Relaxed structures: P63/mmc Zn(0001) on Pnnm FeSe2(010)

11 cells of Zn(0001) on 4 of FeSe2(010), with [5-4-10] along [001]; the film is strained by +4.7% and −1.0% in the plane and −4.2% along its normal. The learned potential PET-MAD placed the film on the substrate, for up to three pairs of terminations. DFT then relaxed up to 6 Å on each side of the interface, with the rest of the substrate held and the rest of the film rigid, and the same atoms of each slab alone.

The interface (Fe32Se64Zn55), relaxed in r2SCAN+rVV10:
151
Lattice="7.1433 0 0 0 9.5407 0 0 0 46.08" pbc="T T F"
Se 3.571 3.744 6.507
Se 7.142 3.744 6.507
Se 3.571 8.515 6.507
Se 7.142 8.515 6.507
Fe 1.784 2.478 7.407
Fe 5.355 2.478 7.407
Fe 1.784 7.248 7.407
Fe 5.355 7.248 7.407
Se 3.57 1.02 7.984
Se 7.142 1.02 7.984
Se 3.57 5.79 7.984
Se 7.142 5.79 7.984
Se 1.784 3.416 9.416
Se 5.355 3.416 9.416
Se 1.784 8.186 9.416
Se 5.355 8.186 9.416
Fe 3.57 4.764 10.169
Fe 7.142 4.764 10.169
Fe 3.57 9.534 10.169
Fe 7.142 9.534 10.169
Se 1.784 1.367 10.917
Se 5.355 1.367 10.917
Se 1.784 6.138 10.917
Se 5.355 6.138 10.917
Se 0 3.752 12.286
Se 3.572 3.752 12.286
Se 0 8.523 12.286
Se 3.572 8.523 12.286
Fe 1.786 2.385 13.036
Fe 5.357 2.385 13.036
Fe 1.786 7.156 13.036
Fe 5.357 7.156 13.036
Se 0 1.018 13.786
Se 3.572 1.018 13.786
Se 0 5.788 13.786
Se 3.572 5.788 13.786
Se 1.786 3.403 15.158
Se 5.357 3.403 15.158
Se 1.786 8.174 15.158
Se 5.357 8.174 15.158
Fe 0 0 15.908
Fe 3.572 0 15.908
Fe 0 4.77 15.908
Fe 3.572 4.77 15.908
Se 1.786 1.367 16.658
Se 5.357 1.367 16.658
Se 1.786 6.137 16.658
Se 5.357 6.137 16.658
Se 0 3.752 18.03
Se 3.572 3.752 18.03
Se 0 8.523 18.03
Se 3.572 8.523 18.03
Fe 1.786 2.385 18.781
Fe 5.357 2.385 18.781
Fe 1.786 7.156 18.781
Fe 5.357 7.156 18.781
Se 0 1.018 19.531
Se 3.572 1.018 19.531
Se 0 5.788 19.531
Se 3.572 5.788 19.531
Se 1.786 3.403 20.903
Se 5.357 3.403 20.903
Se 1.786 8.174 20.903
Se 5.357 8.174 20.903
Fe 0 0 21.653
Fe 3.572 0 21.653
Fe 0 4.77 21.653
Fe 3.572 4.77 21.653
Se 1.786 1.367 22.403
Se 5.357 1.367 22.403
Se 1.786 6.137 22.403
Se 5.357 6.137 22.403
Se 0.002 3.755 23.767
Se 3.573 3.758 23.768
Se 0 8.524 23.767
Se 3.571 8.521 23.762
Fe 1.791 2.385 24.523
Fe 5.356 2.389 24.528
Fe 1.786 7.154 24.53
Fe 5.358 7.156 24.526
Se -0.001 1.043 25.27
Se 3.571 1.034 25.256
Se 0.007 5.805 25.267
Se 3.57 5.804 25.283
Se 1.806 3.428 26.65
Se 5.361 3.46 26.639
Se 1.772 8.216 26.64
Se 5.351 8.228 26.615
Fe 3.562 0.014 27.279
Fe 7.138 0.032 27.305
Fe 0.012 4.795 27.291
Fe 3.591 4.793 27.332
Se 1.797 1.283 28.092
Se 5.32 1.272 28.196
Se 1.79 6.027 28.185
Se 5.417 6.093 28.153
Zn 2.732 4.009 30.229
Zn 3.892 9.12 30.319
Zn 6.596 0.424 30.362
Zn 5.241 4.756 30.422
Zn 5.909 7.448 30.401
Zn 4.615 2.263 30.497
Zn 2.043 1.439 30.568
Zn 0.097 3.153 30.639
Zn 0.721 5.674 30.557
Zn 1.338 8.291 30.558
Zn 3.346 6.624 30.745
Zn 5.077 0.792 32.719
Zn 0.521 1.648 32.836
Zn 6.362 6.009 32.773
Zn 3.146 2.546 32.923
Zn 5.712 3.396 32.926
Zn 1.209 4.271 32.922
Zn 3.788 5.14 32.925
Zn 1.813 6.88 32.898
Zn 4.466 7.77 32.931
Zn 2.491 9.463 32.871
Zn 7.017 8.606 33.008
Zn 6.573 0.5 35.19
Zn 2.027 1.367 35.19
Zn 4.625 2.234 35.19
Zn 0.079 3.102 35.19
Zn 2.677 3.969 35.19
Zn 5.274 4.836 35.19
Zn 0.729 5.704 35.19
Zn 3.326 6.571 35.19
Zn 5.924 7.438 35.19
Zn 1.378 8.306 35.19
Zn 3.976 9.173 35.19
Zn 5.078 0.804 37.421
Zn 0.532 1.671 37.421
Zn 3.129 2.538 37.421
Zn 5.727 3.406 37.421
Zn 1.181 4.273 37.421
Zn 3.779 5.141 37.421
Zn 6.376 6.008 37.421
Zn 1.831 6.875 37.421
Zn 4.428 7.743 37.421
Zn 7.026 8.61 37.421
Zn 2.48 9.477 37.421
Zn 6.565 0.496 39.741
Zn 2.02 1.363 39.741
Zn 4.617 2.231 39.741
Zn 0.071 3.098 39.741
Zn 2.669 3.965 39.741
Zn 5.267 4.833 39.741
Zn 0.721 5.7 39.741
Zn 3.319 6.567 39.741
Zn 5.916 7.435 39.741
Zn 1.37 8.302 39.741
Zn 3.968 9.169 39.741

The strained slab of P63/mmc Zn(0001) alone (Zn55), relaxed in r2SCAN+rVV10:
55
Lattice="7.1433 0 0 0 9.5407 0 0 0 22.4" pbc="T T F"
Zn 6.571 0.499 6.609
Zn 2.025 1.366 6.609
Zn 4.623 2.233 6.609
Zn 0.077 3.101 6.609
Zn 2.675 3.968 6.609
Zn 5.272 4.835 6.609
Zn 0.727 5.703 6.609
Zn 3.324 6.57 6.609
Zn 5.922 7.438 6.609
Zn 1.376 8.305 6.609
Zn 3.974 9.172 6.609
Zn 5.07 0.806 8.968
Zn 0.524 1.673 8.968
Zn 3.122 2.541 8.968
Zn 5.72 3.408 8.968
Zn 1.174 4.275 8.968
Zn 3.771 5.143 8.968
Zn 6.369 6.01 8.968
Zn 1.823 6.877 8.968
Zn 4.421 7.745 8.968
Zn 7.018 8.612 8.968
Zn 2.473 9.479 8.968
Zn 6.575 0.497 11.2
Zn 2.029 1.364 11.2
Zn 4.627 2.231 11.2
Zn 0.081 3.099 11.2
Zn 2.678 3.966 11.2
Zn 5.276 4.833 11.2
Zn 0.73 5.701 11.2
Zn 3.328 6.568 11.2
Zn 5.925 7.435 11.2
Zn 1.38 8.303 11.2
Zn 3.977 9.17 11.2
Zn 5.079 0.801 13.432
Zn 0.534 1.668 13.432
Zn 3.131 2.535 13.432
Zn 5.729 3.403 13.432
Zn 1.183 4.27 13.432
Zn 3.78 5.138 13.432
Zn 6.378 6.005 13.432
Zn 1.832 6.872 13.432
Zn 4.43 7.739 13.432
Zn 7.027 8.607 13.432
Zn 2.482 9.474 13.432
Zn 6.567 0.493 15.752
Zn 2.021 1.36 15.752
Zn 4.619 2.228 15.752
Zn 0.073 3.095 15.752
Zn 2.671 3.962 15.752
Zn 5.268 4.83 15.752
Zn 0.723 5.697 15.752
Zn 3.32 6.564 15.752
Zn 5.918 7.432 15.752
Zn 1.372 8.299 15.752
Zn 3.97 9.166 15.752
